Relaxed structures from a DFT study of Si substituting for Ni at the (101) twin boundary in MnP-type NiSi

They can include metastable forms and reference structures, such as a clean host or a free molecule. Learned potentials proposed many of the starting structures, and made any amorphous part.

A bicrystal and its third vector (Ni111Si113), relaxed in r2SCAN:
224
Lattice="6.6893 7.5588 -0.0009 -6.6893 7.5588 -0.0012 0.0005 -0.0036 26.6863" pbc="T T T"
Si -4.184 5.128 0.209
Si 2.511 5.124 0.21
Si -0.837 4.468 0.299
Ni -2.247 6.387 0.346
Ni 0.577 6.387 0.346
Ni 4.444 6.388 0.347
Si -0.837 12.024 0.296
Ni 0.569 13.946 0.346
Ni -2.638 4.141 1.699
Ni 0.964 4.141 1.7
Ni -2.633 11.697 1.7
Ni 0.959 11.697 1.7
Si 0.838 1.823 1.821
Ni -4.187 7.775 1.777
Ni 2.511 7.775 1.78
Si -2.514 9.377 1.818
Si 0.843 9.379 1.822
Si 4.175 9.382 1.821
Ni -0.834 7.815 1.907
Ni 5.851 7.818 1.911
Si -2.509 6.308 2.584
Si 0.836 6.306 2.587
Si 4.186 6.302 2.588
Si 0.827 13.862 2.586
Si -0.837 4.372 3.189
Si -0.837 11.928 3.2
Si 2.511 4.404 3.318
Si 2.504 11.962 3.314
Si -4.184 8.863 3.825
Si 2.509 8.862 3.831
Si -0.839 1.305 3.887
Si -0.836 8.859 3.882
Ni -2.505 2.87 4.023
Ni 0.83 2.87 4.022
Ni -2.503 10.423 4.024
Ni 0.829 10.424 4.028
Ni -4.186 6.61 4.132
Ni -0.838 6.573 4.136
Ni 2.512 6.609 4.139
Ni -0.837 14.134 4.143
Ni -5.853 8.212 5.45
Ni -2.515 8.209 5.449
Ni -0.835 4.363 5.493
Ni 2.51 4.369 5.549
Ni 0.842 8.211 5.457
Ni 4.174 8.213 5.454
Ni -0.838 11.927 5.51
Ni 2.504 11.919 5.541
Si -2.511 5.94 5.676
Si 0.833 5.948 5.687
Si 4.183 5.954 5.703
Si 0.835 13.51 5.696
Si -2.509 2.856 6.291
Si 0.834 2.858 6.291
Si -2.503 10.413 6.289
Si 0.83 10.415 6.296
Si -4.188 8.488 7.014
Si -0.837 8.482 7.018
Si 2.511 8.482 7.031
Si 5.853 8.48 7.023
Si -0.837 5.387 7.625
Si -0.842 12.954 7.648
Si -4.204 5.383 7.663
Si 2.532 5.398 7.673
Ni -5.855 6.975 7.824
Ni -2.519 6.974 7.775
Ni 0.837 6.978 7.806
Ni 4.187 6.979 7.825
Ni -0.838 3.125 7.862
Ni 2.52 3.137 7.86
Ni -0.839 10.69 7.867
Ni 2.503 10.685 7.871
Ni -2.507 4.739 9.179
Ni 0.841 4.768 9.174
Ni 0.772 12.333 9.223
Ni -4.172 8.469 9.274
Ni -0.849 8.489 9.287
Ni 2.507 8.481 9.294
Ni 5.859 8.485 9.287
Ni -2.455 12.318 9.256
Si 0.846 2.481 9.419
Si 0.83 10.045 9.445
Si 4.181 10.034 9.463
Si -2.517 10.053 9.471
Si -2.494 6.937 10.001
Si -5.81 6.971 10.108
Si 0.78 6.984 10.079
Si 4.196 6.96 10.091
Si -4.196 5.044 10.728
Si -0.824 5.046 10.73
Si 2.496 5.088 10.739
Si -0.845 12.61 11.012
Ni 0.863 3.541 11.405
Ni 0.853 11.115 11.425
Si -0.821 2.01 11.483
Ni -2.502 3.583 11.469
Si -4.22 9.479 11.468
Si -0.813 9.547 11.496
Si 2.516 9.549 11.495
Ni -2.57 11.082 11.532
Ni -4.017 7.198 11.624
Ni -0.957 7.22 11.627
Ni 2.482 7.26 11.576
Ni 5.877 7.286 11.57
Ni -4.338 4.921 12.983
Ni -0.614 4.921 12.98
Ni 2.208 4.979 13.006
Si -5.806 6.858 12.998
Si -2.482 6.269 13.133
Si 0.805 6.851 13.072
Si 4.181 7.197 13.054
Si -2.498 9.76 13.49
Si 4.184 10.343 13.535
Si -2.268 12.263 13.46
Si 0.858 3.063 13.605
Si 0.863 10.619 13.596
Ni -0.708 1.165 13.674
Ni -4.452 8.704 13.681
Ni -0.542 8.728 13.688
Ni 2.392 8.714 13.694
Ni 2.719 3.449 15
Ni -1.016 11.004 15.015
Ni -0.883 3.429 15.06
Si -4.193 5.741 15.143
Ni -2.504 7.348 15.127
Ni 2.574 10.99 15.067
Si -0.823 5.742 15.156
Si 2.513 5.763 15.231
Ni -5.915 7.253 15.2
Ni 0.845 7.321 15.261
Ni 4.189 7.363 15.264
Si -0.87 13.279 15.307
Si -0.823 1.29 15.944
Si -4.2 8.791 15.906
Si -0.835 8.815 15.936
Si 2.506 8.843 15.956
Si 0.884 3.195 16.547
Si -2.497 3.17 16.641
Si 0.803 10.759 16.558
Si -2.513 10.692 16.702
Si -2.505 6.248 17.172
Si 0.834 6.261 17.244
Si 0.849 13.811 17.248
Si 4.179 6.255 17.256
Ni -0.825 4.695 17.373
Ni 2.502 4.683 17.397
Ni -0.835 12.234 17.416
Ni 2.51 12.25 17.37
Ni 0.845 0.969 17.468
Ni -2.524 8.496 17.477
Ni 0.83 8.546 17.492
Ni 4.188 8.536 17.511
Ni -4.172 6.902 18.808
Ni -0.846 6.901 18.811
Ni 2.506 6.906 18.824
Ni 5.862 6.902 18.834
Ni -2.503 3.191 18.885
Ni 0.851 3.194 18.856
Ni -2.515 10.751 18.914
Ni 0.825 10.752 18.863
Si -0.819 1.608 19.043
Si -4.182 9.161 19.041
Si -0.844 9.158 19.05
Si 2.502 9.177 19.037
Si -0.833 4.691 19.647
Si 2.512 12.254 19.642
Si 2.501 4.708 19.67
Si -0.83 12.254 19.685
Si -5.846 6.627 20.393
Si -2.505 6.623 20.39
Si 0.824 6.633 20.389
Si 4.187 6.633 20.397
Si 0.836 2.169 20.988
Si -2.507 9.716 21.013
Si 0.836 9.725 20.994
Si 4.184 9.717 21
Ni -4.181 8.133 21.144
Ni 2.508 8.138 21.142
Ni -2.511 4.421 21.225
Ni 0.834 4.429 21.228
Ni -0.835 8.136 21.184
Ni 5.859 8.141 21.182
Ni -2.516 11.985 21.237
Ni 0.854 11.984 21.23
Ni -0.834 2.788 22.546
Ni -0.833 10.348 22.547
Ni -4.184 10.384 22.552
Ni 2.51 10.382 22.554
Ni -5.854 6.636 22.662
Ni -2.503 6.639 22.658
Ni 0.829 6.639 22.659
Ni 4.187 6.639 22.663
Si -0.839 5.075 22.801
Si -0.832 12.635 22.801
Si -4.175 5.074 22.859
Si 2.505 5.078 22.859
Si -4.181 8.176 23.371
Si 2.508 8.175 23.371
Si -0.835 8.142 23.491
Si 5.857 8.14 23.488
Si 0.831 2.517 24.102
Si -2.506 10.079 24.1
Si 0.835 10.077 24.103
Si 4.186 10.077 24.1
Ni -0.835 4.032 24.778
Ni -0.835 11.589 24.776
Ni 2.506 3.989 24.907
Si -2.512 5.595 24.866
Si 0.841 5.596 24.865
Si 4.176 5.592 24.867
Ni 2.511 11.548 24.908
Si 0.843 13.152 24.866
Ni -5.726 7.911 24.986
Ni -2.634 7.912 24.985
Ni 0.962 7.912 24.987
Ni 4.057 7.911 24.986
Ni -2.243 2.6 26.341
Ni 0.573 2.602 26.341
Ni -2.246 10.16 26.34
Ni 0.576 10.159 26.342
Si -0.836 8.239 26.388
Si 5.854 8.239 26.389
Si -4.181 8.899 26.477
Si 2.511 8.898 26.477

A bicrystal and its third vector (Ni55Si57), relaxed in r2SCAN:
112
Lattice="6.6893 0 -0.0006 0 7.5588 -0.0001 -0.0024 -0.0002 26.7176" pbc="T T T"
Si 2.505 5.12 0.216
Si 5.851 4.464 0.305
Ni 0.573 6.383 0.355
Ni 4.438 6.383 0.353
Ni 0.959 4.136 1.71
Ni 4.052 4.136 1.708
Ni 2.505 0.212 1.788
Si 0.838 1.818 1.828
Si 4.174 1.817 1.826
Ni 5.851 0.253 1.916
Si 0.83 6.301 2.595
Si 4.181 6.302 2.592
Si 5.85 4.368 3.203
Si 2.506 4.4 3.326
Si 2.505 1.301 3.834
Si 5.85 1.299 3.89
Ni 0.827 2.864 4.032
Ni 4.183 2.864 4.03
Ni 2.507 6.605 4.145
Ni 5.849 6.57 4.148
Ni 0.837 0.649 5.46
Ni 4.173 0.65 5.459
Ni 5.849 4.365 5.51
Ni 2.506 4.365 5.556
Si 0.832 5.945 5.696
Si 4.179 5.947 5.704
Si 0.83 2.853 6.299
Si 4.182 2.854 6.296
Si 2.506 0.922 7.025
Si 5.848 0.923 7.026
Si 5.843 5.389 7.647
Si 2.509 5.386 7.693
Ni 0.832 6.974 7.81
Ni 4.177 6.975 7.818
Ni 2.51 3.131 7.871
Ni 5.849 3.125 7.875
Ni 0.784 4.772 9.215
Ni 4.225 4.752 9.249
Ni 2.519 0.919 9.283
Ni 5.84 0.941 9.294
Si 0.839 2.488 9.43
Si 4.173 2.493 9.47
Si 4.205 6.948 10.074
Si 0.819 6.977 10.059
Si 2.487 5.079 10.735
Si 5.857 5.053 10.978
Ni 0.875 3.568 11.428
Si 2.465 1.952 11.468
Si 5.901 2.026 11.493
Ni 4.134 3.537 11.523
Ni 2.519 7.251 11.565
Ni 5.863 7.293 11.572
Ni 2.279 4.987 13.017
Si 0.843 6.857 13.036
Si 4.175 7.086 13.079
Si 4.514 4.73 13.443
Si 4.182 2.35 13.506
Si 0.88 3.035 13.601
Ni 2.341 1.096 13.709
Ni 6.029 1.115 13.696
Ni 2.678 3.449 15.032
Ni 5.713 3.455 15.029
Si 2.498 5.761 15.241
Ni 0.783 7.269 15.233
Si 5.824 5.736 15.348
Ni 4.18 7.369 15.285
Si 2.479 1.266 15.959
Si 5.853 1.289 15.973
Si 0.838 3.21 16.563
Si 4.182 3.153 16.714
Si 4.17 6.247 17.277
Si 0.842 6.265 17.288
Ni 2.493 4.682 17.416
Ni 5.86 4.68 17.443
Ni 0.829 0.983 17.499
Ni 4.161 0.967 17.533
Ni 0.828 3.199 18.888
Ni 4.172 3.191 18.937
Ni 2.502 6.905 18.855
Ni 5.848 6.903 18.865
Si 2.491 1.614 19.077
Si 5.852 1.604 19.079
Si 2.498 4.701 19.695
Si 5.851 4.693 19.714
Si 0.827 6.631 20.433
Si 4.178 6.631 20.435
Si 0.827 2.171 21.024
Si 4.174 2.158 21.048
Ni 2.498 0.579 21.181
Ni 5.85 0.583 21.221
Ni 0.838 4.428 21.269
Ni 4.166 4.424 21.268
Ni 2.499 2.826 22.593
Ni 5.848 2.791 22.585
Ni 0.826 6.638 22.699
Ni 4.179 6.64 22.7
Si 5.846 5.078 22.842
Si 2.502 5.077 22.902
Si 2.499 0.619 23.411
Si 5.849 0.584 23.529
Si 0.825 2.519 24.142
Si 4.177 2.52 24.138
Ni 5.845 4.032 24.817
Ni 2.501 3.99 24.947
Si 0.833 5.596 24.906
Si 4.169 5.596 24.907
Ni 0.954 0.355 25.027
Ni 4.049 0.355 25.024
Si 5.846 0.684 26.429
Ni 0.569 2.605 26.382
Ni 4.435 2.603 26.379
Si 2.502 1.343 26.517
